Relaxed structures: Im-3m Ta(110) on Ia-3 Sc2O3(110)

9 cells of Ta(110) on 1 of Sc2O3(110), with [1-1-5] along [1-1-1]; the film is strained by −0.4% and −0.4% in the plane and +0.5% along its normal. The learned potential PET-MAD placed the film on the substrate, for up to three pairs of terminations. DFT then relaxed up to 6 Å on each side of the interface, with the rest of the substrate held and the rest of the film rigid, and the same atoms of each slab alone.

The interface (72 O, 48 Sc and 45 Ta atoms), relaxed in r2SCAN+rVV10:
165
Lattice="8.5228 0 0 -2.8409 8.0354 0 0 0 44.8" pbc="T T F"
O 5.066 3.939 6.904
O 7.678 1.97 6.985
O 3.161 1.71 7.137
O 2.603 6.439 7.119
Sc 1.154 2.233 7.158
Sc 7.046 3.997 7.327
Sc 1.405 8.003 7.34
O 0.702 4.106 7.466
Sc 4.493 5.791 7.492
O -1.932 6.009 7.487
Sc 4.391 2.844 8.497
O 0.416 7.025 8.732
O 5.226 0.878 8.79
O 0.933 1.186 8.813
Sc 1.641 5.304 8.807
Sc 7.297 1.265 8.89
O 3.645 4.728 9.036
O 6.461 3.25 9.094
Sc -1.66 7.117 9.14
O 4.749 7.262 9.05
O 0.826 4.019 10.297
Sc 4.036 0.143 10.433
O 3.503 2.229 10.371
O 6.346 5.679 10.58
Sc 1.421 2.01 10.671
Sc 4.25 6.023 10.655
O 2.167 6.352 10.695
O 7.85 1.783 10.896
Sc -1.213 3.865 10.894
O -0.802 8.019 10.966
Sc 1.623 4.879 12.118
O 4.864 0.724 12.207
O 4.864 7.308 12.202
O 3.78 4.787 12.276
Sc 4.059 2.727 12.366
Sc -1.623 6.744 12.366
O 1.902 2.818 12.524
O 6.095 3.15 12.456
O -0.413 5.013 12.53
Sc 6.9 1.148 12.614
O -0.671 7.935 13.784
O 1.902 5.987 13.857
Sc 4.059 6.17 13.857
O -0.413 2.155 14.032
Sc 4.261 0 14.106
Sc -1.421 4.018 14.106
O 6.095 5.88 14.179
O 6.353 0.101 14.428
Sc 1.623 1.865 14.354
O 3.78 2.048 14.354
Sc -1.218 6.888 15.597
O 6.095 3.023 15.682
O 3.78 5.217 15.687
Sc 7.305 1.291 15.845
O -0.413 4.885 15.755
Sc 1.623 5.309 15.845
O 1.902 3.248 15.935
O 0.818 0.727 16.009
O 0.818 7.311 16.004
Sc 4.059 3.157 16.094
Sc 6.9 4.161 17.337
O -2.17 6.255 17.337
O 3.659 8.032 17.263
O 3.512 1.679 17.511
Sc 1.421 2.009 17.585
Sc 4.261 6.027 17.585
O -0.671 2.338 17.659
O 2.17 5.798 17.834
Sc 1.623 7.892 17.833
O 4.864 4.021 17.907
Sc 7.305 0.861 19.076
O 0.939 0.77 19.235
O 2.023 3.291 19.161
O -0.818 4.742 19.166
Sc 4.059 2.727 19.325
Sc -1.623 6.744 19.325
O 0.413 7.168 19.415
O 5.269 0.995 19.488
O 4.743 6.836 19.483
Sc 1.218 5.165 19.573
O 5.01 3.917 20.742
O 7.584 1.969 20.816
Sc 1.218 2.152 20.816
O 2.428 6.173 20.991
Sc 4.261 0 21.065
O 3.254 1.862 21.138
Sc -1.421 4.018 21.065
Sc 4.464 5.883 21.313
O -1.902 6.066 21.313
O 0.671 4.119 21.387
O 0.929 1.175 22.605
Sc 4.465 2.869 22.566
O 0.42 7.048 22.637
O 5.265 0.862 22.712
Sc 7.295 1.267 22.771
Sc 1.646 5.322 22.771
O 6.494 3.287 22.95
O 4.738 7.244 22.926
O 3.669 4.726 22.982
Sc -1.633 7.175 23.012
O 0.782 4.031 24.149
Sc 4.085 0.126 24.302
O 3.52 2.201 24.314
O 6.364 5.686 24.421
Sc 1.408 2.023 24.485
O 2.215 6.365 24.543
O 7.85 1.779 24.711
Sc 4.266 5.97 24.653
O 2.046 0.042 24.819
Sc -1.24 3.869 24.781
Sc 1.569 4.9 25.884
Sc -1.552 6.775 26.117
O 4.927 0.535 26.245
O 4.956 7.198 26.232
Sc 3.975 2.624 26.332
O 6.025 3.201 26.279
O 3.574 4.714 26.276
Sc 6.902 1.084 26.368
O 1.654 2.802 26.367
O -0.395 5.114 26.435
Ta 2.019 7.715 28.239
Ta 1.254 2.93 28.342
Ta 6.257 3.862 28.276
Ta 3.223 4.95 28.411
Ta 0.067 5.609 28.491
Ta 5.209 6.825 28.45
Ta 1.928 0.22 28.8
Ta 7.385 1.43 29.066
Ta 4.082 2.213 29.093
Ta -0.567 3.601 30.86
Ta 4.769 4.461 30.911
Ta 1.619 5.306 30.914
Ta -1.571 6.174 30.906
Ta 3.743 7.066 30.869
Ta 0.672 7.913 30.969
Ta 0.394 0.791 31.078
Ta 5.706 1.745 31.136
Ta 2.497 2.675 31.072
Ta 1.919 0.379 33.305
Ta 7.286 1.272 33.305
Ta 4.129 2.165 33.305
Ta 0.972 3.058 33.305
Ta 6.339 3.95 33.305
Ta 3.182 4.843 33.305
Ta 0.025 5.736 33.305
Ta 5.392 6.629 33.305
Ta 2.235 7.522 33.305
Ta 0.342 0.83 35.676
Ta 5.708 1.722 35.676
Ta 2.552 2.615 35.676
Ta -0.605 3.508 35.676
Ta 4.761 4.401 35.676
Ta 1.605 5.294 35.676
Ta -1.552 6.186 35.676
Ta 3.814 7.079 35.676
Ta 0.658 7.972 35.676
Ta 1.921 0.387 37.895
Ta 7.287 1.28 37.895
Ta 4.13 2.173 37.895
Ta 0.974 3.066 37.895
Ta 6.34 3.959 37.895
Ta 3.183 4.851 37.895
Ta 0.027 5.744 37.895
Ta 5.393 6.637 37.895
Ta 2.236 7.53 37.895

The slab of Ia-3 Sc2O3(110) alone (72 O and 48 Sc atoms), relaxed in r2SCAN+rVV10:
120
Lattice="8.5228 0 0 -2.8409 8.0354 0 0 0 33.6" pbc="T T F"
O 7.678 1.97 7.146
O 5.066 3.939 7.065
O 3.161 1.71 7.298
Sc 1.154 2.233 7.319
O 2.603 6.439 7.28
Sc 7.046 3.997 7.488
Sc 1.405 8.003 7.501
O 0.702 4.106 7.627
O -1.932 6.009 7.648
Sc 4.493 5.791 7.653
Sc 4.391 2.844 8.658
O 0.416 7.025 8.893
O 5.226 0.878 8.951
O 0.933 1.186 8.974
Sc 1.641 5.304 8.968
Sc 7.297 1.265 9.051
O 3.645 4.728 9.197
O 4.749 7.262 9.211
O 6.461 3.25 9.255
Sc -1.66 7.117 9.301
O 3.503 2.229 10.532
O 0.826 4.019 10.458
Sc 4.036 0.143 10.595
O 6.346 5.679 10.741
Sc 1.421 2.01 10.832
Sc 4.25 6.023 10.816
O 2.167 6.352 10.856
O 7.85 1.783 11.057
Sc -1.213 3.865 11.055
O -0.802 8.019 11.127
Sc 1.623 4.879 12.279
O 4.864 0.724 12.369
O 3.78 4.787 12.437
O 4.864 7.308 12.363
Sc 4.059 2.727 12.527
Sc -1.623 6.744 12.527
O 6.095 3.15 12.617
O 1.902 2.818 12.685
O -0.413 5.013 12.691
Sc 6.9 1.148 12.775
O -0.671 7.935 13.945
O 1.902 5.987 14.018
Sc 4.059 6.17 14.018
O -0.413 2.155 14.193
Sc 4.261 0 14.267
Sc -1.421 4.018 14.267
O 6.095 5.88 14.341
Sc 1.623 1.865 14.515
O 3.78 2.048 14.515
O 6.353 0.101 14.589
O 6.095 3.023 15.843
O 3.78 5.217 15.848
Sc -1.218 6.888 15.758
O -0.413 4.885 15.916
Sc 7.305 1.291 16.006
Sc 1.623 5.309 16.006
O 1.902 3.248 16.096
O 0.818 0.727 16.17
O 0.818 7.311 16.165
Sc 4.059 3.157 16.255
O 3.659 8.032 17.424
Sc 6.9 4.161 17.498
O -2.17 6.255 17.498
O 3.512 1.679 17.672
Sc 1.421 2.009 17.746
Sc 4.261 6.027 17.746
O -0.671 2.338 17.82
O 2.17 5.798 17.995
Sc 1.623 7.892 17.994
O 4.864 4.021 18.068
Sc 7.305 0.861 19.238
O 2.023 3.291 19.322
O -0.818 4.742 19.328
O 0.939 0.77 19.396
Sc 4.059 2.727 19.486
Sc -1.623 6.744 19.486
O 5.269 0.995 19.65
O 4.743 6.836 19.644
O 0.413 7.168 19.576
Sc 1.218 5.165 19.734
O 5.01 3.917 20.904
O 7.584 1.969 20.977
Sc 1.218 2.152 20.977
Sc 4.261 0 21.226
Sc -1.421 4.018 21.226
O 2.428 6.173 21.152
O 3.254 1.862 21.299
O 0.671 4.119 21.548
Sc 4.464 5.883 21.474
O -1.902 6.066 21.474
Sc 4.477 2.883 22.697
O 0.943 1.171 22.785
O 0.399 7.032 22.785
O 5.275 0.859 22.863
Sc 7.301 1.284 22.924
Sc 1.641 5.302 22.945
O 4.743 7.265 23.045
O 6.509 3.306 23.132
O 3.663 4.751 23.116
Sc -1.649 7.177 23.164
Sc 4.051 0.104 24.433
O 3.479 2.194 24.366
O 0.831 3.968 24.374
O 6.324 5.688 24.625
Sc 1.412 1.977 24.727
O 2.151 6.341 24.744
Sc 4.205 6.034 24.795
O 7.834 1.75 24.894
Sc -1.237 3.862 25.033
O -0.824 8.008 25.052
Sc 1.618 4.74 26.084
O 4.844 0.729 26.216
Sc 4.028 2.732 26.246
O 3.7 4.692 26.166
Sc -1.643 6.684 26.249
Sc 6.74 1.083 26.423
O 4.958 7.358 26.369
O 1.958 2.738 26.539
O 6.117 3.028 26.455
O -0.309 5.224 26.538

The strained slab of Im-3m Ta(110) alone (45 Ta atoms), relaxed in r2SCAN+rVV10:
45
Lattice="8.5228 0 0 -2.8409 8.0354 0 0 0 22.4" pbc="T T F"
Ta 1.9 0.386 6.629
Ta 7.266 1.279 6.629
Ta 4.11 2.172 6.629
Ta 0.953 3.065 6.628
Ta 6.319 3.957 6.629
Ta 3.163 4.85 6.629
Ta 0.006 5.743 6.629
Ta 5.372 6.636 6.629
Ta 2.216 7.529 6.629
Ta 0.322 0.833 8.891
Ta 5.688 1.725 8.891
Ta 2.531 2.618 8.891
Ta -0.625 3.511 8.891
Ta 4.741 4.404 8.891
Ta 1.585 5.297 8.891
Ta -1.572 6.189 8.891
Ta 3.794 7.082 8.891
Ta 0.638 7.975 8.891
Ta 1.9 0.386 11.201
Ta 7.266 1.279 11.201
Ta 4.11 2.172 11.201
Ta 0.953 3.064 11.201
Ta 6.319 3.957 11.201
Ta 3.163 4.85 11.201
Ta 0.006 5.743 11.201
Ta 5.372 6.636 11.201
Ta 2.216 7.529 11.201
Ta 0.323 0.836 13.572
Ta 5.689 1.729 13.572
Ta 2.532 2.622 13.572
Ta -0.624 3.515 13.572
Ta 4.742 4.408 13.572
Ta 1.585 5.301 13.572
Ta -1.571 6.193 13.572
Ta 3.795 7.086 13.572
Ta 0.638 7.979 13.572
Ta 1.901 0.394 15.791
Ta 7.268 1.287 15.791
Ta 4.111 2.18 15.791
Ta 0.955 3.073 15.791
Ta 6.321 3.966 15.791
Ta 3.164 4.858 15.791
Ta 0.008 5.751 15.791
Ta 5.374 6.644 15.791
Ta 2.217 7.537 15.791

The interface (72 O, 48 Sc and 45 Ta atoms), relaxed in r2SCAN+rVV10:
165
Lattice="8.5228 0 0 -2.8409 8.0354 0 0 0 44.8" pbc="T T F"
O 0.885 1.275 6.969
O 0.315 6.831 6.963
O 5.252 0.991 7.054
Sc 4.626 2.942 7.085
O 3.568 4.7 7.126
Sc 1.642 5.369 7.247
Sc 7.327 1.28 7.27
O 6.525 3.292 7.282
O 4.826 7.355 7.325
Sc -1.615 7.319 7.414
O 0.819 4.048 8.449
Sc 4.08 0.155 8.467
O 3.53 2.274 8.608
Sc 4.32 6.022 8.708
Sc 1.431 2.044 8.772
O 6.374 5.714 8.758
O 2.201 6.366 8.875
O 2.016 0.049 9.128
O -0.637 1.825 9.137
Sc -1.215 3.912 9.069
Sc 1.647 4.875 10.339
O 4.854 0.717 10.369
O 4.861 7.302 10.386
O 3.778 4.79 10.456
Sc 4.061 2.735 10.582
O 6.09 3.157 10.64
Sc -1.639 6.75 10.557
O 1.902 2.85 10.715
O -0.4 5.02 10.715
Sc 6.887 1.134 10.807
O 1.902 5.987 12.025
Sc 4.059 6.17 12.025
O -0.671 7.935 11.951
O -0.413 2.155 12.2
Sc 4.261 0 12.274
Sc -1.421 4.018 12.274
O 6.095 5.88 12.347
Sc 1.623 1.865 12.522
O 3.78 2.048 12.522
O 6.353 0.101 12.596
O 6.095 3.023 13.85
Sc -1.218 6.888 13.765
O -0.413 4.885 13.923
O 3.78 5.217 13.855
Sc 7.305 1.291 14.013
Sc 1.623 5.309 14.013
O 1.902 3.248 14.103
O 0.818 0.727 14.177
O 0.818 7.311 14.172
Sc 4.059 3.157 14.262
O 3.659 8.032 15.431
Sc 6.9 4.161 15.505
O -2.17 6.255 15.505
O 3.512 1.679 15.679
Sc 1.421 2.009 15.753
O -0.671 2.338 15.827
Sc 4.261 6.027 15.753
O 2.17 5.798 16.001
Sc 1.623 7.892 16.001
O 4.864 4.021 16.075
Sc 7.305 0.861 17.244
O 2.023 3.291 17.329
O -0.818 4.742 17.334
O 0.939 0.77 17.403
Sc 4.059 2.727 17.493
Sc -1.623 6.744 17.493
O 0.413 7.168 17.583
O 5.269 0.995 17.656
Sc 1.218 5.165 17.741
O 4.743 6.836 17.651
O 5.01 3.917 18.91
O 7.584 1.969 18.984
Sc 1.218 2.152 18.984
Sc 4.261 0 19.232
Sc -1.421 4.018 19.232
O 2.428 6.173 19.159
O 3.254 1.862 19.306
Sc 4.464 5.883 19.481
O -1.902 6.066 19.481
O 0.671 4.119 19.555
Sc 4.464 2.87 20.724
O 0.939 1.2 20.814
O 0.413 7.04 20.809
O 5.269 0.867 20.882
Sc 7.305 1.291 20.972
Sc 1.623 5.309 20.972
O 6.5 3.294 21.131
O 3.659 4.745 21.136
O 4.743 7.266 21.062
Sc -1.623 7.174 21.221
Sc 4.049 0.14 22.437
O 3.498 2.228 22.424
O 0.783 4.019 22.36
Sc 1.42 2.005 22.692
O 6.355 5.724 22.67
Sc 4.266 6.029 22.702
O 2.181 6.365 22.724
Sc -1.222 3.897 22.95
O 7.849 1.771 22.954
O 2.017 0.002 23.101
Sc 1.629 4.893 24.147
O 4.887 0.748 24.215
O 3.79 4.771 24.287
O 4.831 7.292 24.345
Sc 4.099 2.757 24.4
O 1.931 2.851 24.531
O 6.137 3.137 24.532
O -0.431 5.012 24.639
Sc -1.653 6.75 24.577
Sc 6.888 1.126 24.66
O 1.92 6.128 25.648
Sc 3.938 6.16 25.896
Sc 1.313 7.965 25.985
O -0.437 1.885 26.099
O -0.735 7.992 26.066
Sc -1.384 3.975 26.151
Sc 1.651 1.931 26.292
O 3.912 2.056 26.346
O 5.977 5.743 26.261
O 6.224 0.08 26.708
Ta 7.669 1.018 28.04
Ta 4.268 2.004 28.331
Ta 5.87 6.088 28.316
Ta -0.635 7.974 28.519
Ta 2.599 7.306 28.645
Ta 0.491 5.375 28.688
Ta 3.499 4.649 28.799
Ta 1.339 2.691 28.984
Ta 6.738 3.515 28.984
Ta 6.04 1.373 30.825
Ta 0.671 0.513 30.892
Ta -1.177 5.929 30.916
Ta 4.196 6.783 30.89
Ta 2.932 2.286 31.042
Ta 5.08 4.117 31.038
Ta 1.955 5.056 31.013
Ta 0.978 7.69 30.955
Ta -0.229 3.228 31.113
Ta 2.263 0.107 33.301
Ta 7.629 1 33.301
Ta 4.472 1.893 33.301
Ta 1.316 2.785 33.301
Ta 6.682 3.678 33.301
Ta 3.525 4.571 33.301
Ta 0.369 5.464 33.301
Ta 5.735 6.357 33.301
Ta 2.578 7.25 33.301
Ta 0.685 0.557 35.673
Ta 6.051 1.45 35.673
Ta 2.895 2.343 35.673
Ta -0.262 3.236 35.673
Ta 5.104 4.129 35.673
Ta 1.948 5.021 35.673
Ta -1.209 5.914 35.673
Ta 4.157 6.807 35.673
Ta 1.001 7.7 35.673
Ta 2.264 0.115 37.892
Ta 7.63 1.008 37.892
Ta 4.473 1.901 37.892
Ta 1.317 2.794 37.892
Ta 6.683 3.687 37.892
Ta 3.527 4.579 37.892
Ta 0.37 5.472 37.892
Ta 5.736 6.365 37.892
Ta 2.58 7.258 37.892

The slab of Ia-3 Sc2O3(110) alone (72 O and 48 Sc atoms), relaxed in r2SCAN+rVV10:
120
Lattice="8.5228 0 0 -2.8409 8.0354 0 0 0 33.6" pbc="T T F"
O 0.885 1.275 7.069
O 0.315 6.831 7.064
O 5.252 0.991 7.154
Sc 4.626 2.942 7.186
O 3.568 4.7 7.227
Sc 1.642 5.369 7.347
Sc 7.327 1.28 7.37
O 6.525 3.292 7.383
O 4.826 7.355 7.426
Sc -1.615 7.319 7.514
O 0.819 4.048 8.55
Sc 4.08 0.155 8.568
O 3.53 2.274 8.708
Sc 4.32 6.022 8.808
Sc 1.431 2.044 8.873
O 6.374 5.714 8.858
O 2.201 6.366 8.976
O 2.016 0.049 9.228
O -0.637 1.825 9.238
Sc -1.215 3.912 9.169
Sc 1.647 4.875 10.44
O 4.854 0.717 10.47
O 4.861 7.302 10.487
O 3.778 4.79 10.557
Sc 4.061 2.735 10.683
O 6.09 3.157 10.741
Sc -1.639 6.75 10.658
O 1.902 2.85 10.816
O -0.4 5.02 10.816
Sc 6.887 1.134 10.908
O 1.902 5.987 12.126
Sc 4.059 6.17 12.126
O -0.671 7.935 12.052
O -0.413 2.155 12.301
Sc 4.261 0 12.374
Sc -1.421 4.018 12.374
O 6.095 5.88 12.448
Sc 1.623 1.865 12.623
O 3.78 2.048 12.623
O 6.353 0.101 12.696
Sc -1.218 6.888 13.866
O 6.095 3.023 13.95
O -0.413 4.885 14.024
O 3.78 5.217 13.956
Sc 7.305 1.291 14.114
Sc 1.623 5.309 14.114
O 1.902 3.248 14.204
O 0.818 0.727 14.278
O 0.818 7.311 14.273
Sc 4.059 3.157 14.362
O 3.659 8.032 15.532
Sc 6.9 4.161 15.605
O -2.17 6.255 15.605
O 3.512 1.679 15.78
Sc 1.421 2.009 15.854
O -0.671 2.338 15.927
Sc 4.261 6.027 15.854
O 2.17 5.798 16.102
Sc 1.623 7.892 16.102
O 4.864 4.021 16.176
Sc 7.305 0.861 17.345
O 2.023 3.291 17.43
O -0.818 4.742 17.435
O 0.939 0.77 17.503
Sc 4.059 2.727 17.593
Sc -1.623 6.744 17.593
O 0.413 7.168 17.683
O 5.269 0.995 17.757
Sc 1.218 5.165 17.842
O 4.743 6.836 17.752
O 5.01 3.917 19.011
O 7.584 1.969 19.085
Sc 1.218 2.152 19.085
Sc 4.261 0 19.333
Sc -1.421 4.018 19.333
O 2.428 6.173 19.259
O 3.254 1.862 19.407
Sc 4.464 5.883 19.581
O -1.902 6.066 19.581
O 0.671 4.119 19.655
Sc 4.464 2.87 20.825
O 0.939 1.2 20.915
O 0.413 7.04 20.909
O 5.269 0.867 20.983
Sc 7.305 1.291 21.073
Sc 1.623 5.309 21.073
O 6.5 3.294 21.231
O 3.659 4.745 21.236
O 4.743 7.266 21.163
Sc -1.623 7.174 21.321
O 3.512 2.234 22.543
O 0.804 4.033 22.476
Sc 4.052 0.153 22.55
O 6.353 5.699 22.746
Sc 1.418 2.008 22.77
Sc 4.273 6.028 22.789
O 2.178 6.375 22.862
Sc -1.197 3.87 23.014
O 7.862 1.786 23.069
O -0.829 8.033 23.141
Sc 1.66 4.93 24.302
O 4.892 0.766 24.357
O 3.772 4.792 24.395
O 4.872 7.326 24.409
Sc 4.061 2.75 24.556
O 1.912 2.823 24.632
O 6.132 3.137 24.649
Sc -1.641 6.744 24.63
O -0.418 5.024 24.712
Sc 6.966 1.173 24.946
O 1.928 6.054 25.947
Sc 4.027 6.262 25.951
O -0.707 7.958 25.961
Sc 4.315 0.026 26.134
Sc -1.41 4.045 26.1
Sc 1.687 1.79 26.295
O -0.321 2.308 26.298
O 5.912 5.607 26.32
O 6.293 0.087 26.549
O 3.686 2.049 26.472
